Relaxed crystal structures

NbVO5 (P4/n), relaxed in r2SCAN+rVV10:
{"group": "P4/n", "origin": 2, "cell": {"a": 6.634, "c": 4.06}, "sites": [["Nb", "2c", 0.25, 0.25, 0.8076], ["V", "2b", 0.25, 0.75, 0.5], ["O", "2c", 0.25, 0.25, 0.2435], ["O", "8g", 0.2992, 0.5432, 0.736]]}

NbReO6 (P-1), relaxed in r2SCAN+rVV10:
{"group": "P-1", "cell": {"a": 5.349, "b": 5.344, "c": 7.143, "alpha": 100.65, "beta": 101.09, "gamma": 89.62}, "sites": [["Re", "2i", 0.9277, 0.1783, 0.2096], ["Nb", "2i", 0.4292, 0.681, 0.2216], ["O", "2i", 0.9974, 0.2377, 0.4525], ["O", "2i", 0.4814, 0.7427, 0.4674], ["O", "2i", 0.1569, 0.4048, 0.1689], ["O", "2i", 0.6896, 0.9222, 0.1761], ["O", "2i", 0.668, 0.3976, 0.1434], ["O", "2i", 0.1566, 0.9174, 0.135]]}

NbReO6 (P-1), relaxed in r2SCAN+rVV10:
{"group": "P-1", "cell": {"a": 3.818, "b": 7.544, "c": 7.092, "alpha": 89.51, "beta": 104.52, "gamma": 90.27}, "sites": [["Re", "2i", 0.1632, 0.1225, 0.1982], ["Nb", "2i", 0.1134, 0.6216, 0.2371], ["O", "2i", 0.2249, 0.104, 0.4396], ["O", "2i", 0.2332, 0.6457, 0.4841], ["O", "2i", 0.6029, 0.1166, 0.1725], ["O", "2i", 0.5829, 0.6267, 0.1772], ["O", "2i", 0.075, 0.3546, 0.149], ["O", "2i", 0.0543, 0.8838, 0.123]]}

NbTcO6 (P-421m), relaxed in r2SCAN+rVV10:
{"group": "P-42_1m", "cell": {"a": 4.646, "c": 8.863}, "sites": [["Nb", "2c", 0, 0.5, 0.0948], ["Tc", "2c", 0, 0.5, 0.7136], ["O", "4e", 0.1977, 0.6977, 0.9186], ["O", "4e", 0.2027, 0.7027, 0.6001], ["O", "4e", 0.2256, 0.7256, 0.2342]]}

NbReO6 (P21), relaxed in r2SCAN+rVV10:
{"group": "P2_1", "cell": {"a": 7.561, "b": 3.813, "c": 7.072, "beta": 105.51}, "sites": [["Re", "2a", 0.3053, 0.28, 0.2097], ["Nb", "2a", 0.8077, 0.2387, 0.2184], ["O", "2a", 0.3709, 0.2558, 0.4555], ["O", "2a", 0.8586, 0.2479, 0.4672], ["O", "2a", 0.2917, 0.7405, 0.1605], ["O", "2a", 0.781, 0.7339, 0.1223], ["O", "2a", 0.0598, 0.2233, 0.1725], ["O", "2a", 0.5287, 0.2237, 0.1659]]}

NbReO6 (P21), relaxed in r2SCAN+rVV10:
{"group": "P2_1", "cell": {"a": 7.232, "b": 3.914, "c": 7.855, "beta": 104.81}, "sites": [["Re", "2a", 0.0688, 0.28, 0.2628], ["Nb", "2a", 0.5414, 0.1847, 0.1875], ["O", "2a", 0.1342, 0.2047, 0.4811], ["O", "2a", 0.5945, 0.1907, 0.4111], ["O", "2a", 0.0672, 0.7179, 0.2478], ["O", "2a", 0.5299, 0.6876, 0.1245], ["O", "2a", 0.8246, 0.1929, 0.1635], ["O", "2a", 0.2458, 0.1916, 0.1466]]}

MnNbO5 (P4/n), relaxed in r2SCAN+rVV10:
{"group": "P4/n", "origin": 2, "cell": {"a": 6.567, "c": 4.029}, "sites": [["Nb", "2c", 0.25, 0.25, 0.7953], ["Mn", "2b", 0.25, 0.75, 0.5], ["O", "2c", 0.25, 0.25, 0.2381], ["O", "8g", 0.2997, 0.5471, 0.7374]]}

NbReO6 (P-421m), relaxed in r2SCAN+rVV10:
{"group": "P-42_1m", "cell": {"a": 4.664, "c": 8.862}, "sites": [["Nb", "2c", 0, 0.5, 0.0967], ["Re", "2c", 0, 0.5, 0.7165], ["O", "4e", 0.1966, 0.6966, 0.918], ["O", "4e", 0.2027, 0.7027, 0.6004], ["O", "4e", 0.2243, 0.7243, 0.2331]]}
